Relaxed structures: Pnma LaLuO3(100) on P4mm BaTiO3(110)

1 cell of LaLuO3(100) on 2 of BaTiO3(110), with [001] along [1-10]; the film is strained by −2.6% and −2.7% in the plane and +2.4% along its normal. The learned potential PET-MAD placed the film on the substrate, for up to three pairs of terminations. DFT then relaxed up to 6 Å on each side of the interface, with the rest of the substrate held and the rest of the film rigid, and the same atoms of each slab alone.

The strained slab of Pnma LaLuO3(100) alone (14 La, 14 Lu and 42 O atoms), relaxed in r2SCAN+rVV10:
70
Lattice="0 5.6231 0 -8.0758 0 0 0 0 33.6" pbc="T T F"
O -5.958 3.652 6.801
O -2.182 3.652 6.802
O -4.07 0.666 7.267
La -0.032 2.906 7.394
O -0.032 5.249 7.75
Lu -5.991 5.556 7.721
Lu -2.149 5.556 7.723
La -4.07 2.856 7.886
O -6.583 1.71 8.895
O -1.557 1.709 8.896
O -5.643 4.64 9.546
O -2.497 4.639 9.548
La -0.03 0.186 10.323
O -4.07 2.194 10.374
Lu -6.08 2.853 10.687
Lu -2.06 2.852 10.688
O -0.033 3.523 10.931
La -4.07 5.601 11.084
O -6.569 1.14 11.914
O -1.566 1.137 11.914
O -5.609 3.938 12.552
O -2.546 3.93 12.554
O -4.066 0.729 13.446
La -0.026 2.785 13.395
Lu -6.086 0.059 13.747
Lu -2.046 0.06 13.747
La -4.067 2.961 14.096
O -0.03 5.017 14.051
O -6.557 1.809 14.934
O -1.548 1.817 14.934
O -5.59 4.629 15.608
O -2.522 4.621 15.607
La -0.029 0.151 16.446
O -4.066 2.207 16.49
Lu -6.085 2.871 16.794
Lu -2.046 2.872 16.794
O -0.027 3.544 17.098
La -4.065 5.594 17.146
O -6.584 1.119 17.989
O -1.57 1.127 17.99
O -5.609 3.938 18.65
O -2.546 3.93 18.651
O -4.066 0.729 19.543
La -0.026 2.785 19.492
Lu -6.086 0.059 19.845
Lu -2.046 0.06 19.845
O -0.03 5.017 20.149
La -4.067 2.961 20.194
O -6.557 1.809 21.032
O -1.548 1.817 21.031
O -5.59 4.629 21.705
O -2.522 4.621 21.704
La -0.022 0.149 22.508
O -4.058 2.212 22.62
Lu -6.083 2.892 22.915
Lu -2.034 2.892 22.916
O -0.02 3.56 23.24
La -4.057 5.561 23.293
O -6.537 1.09 24.05
O -1.583 1.085 24.045
O -5.557 4.021 24.717
O -2.557 4.019 24.718
La -0.019 2.874 25.727
O -4.057 0.555 25.79
Lu -6.175 0.184 25.895
Lu -1.941 0.182 25.893
La -4.058 2.834 26.242
O -0.019 5.049 26.339
O -6.212 2.096 26.828
O -1.904 2.096 26.824
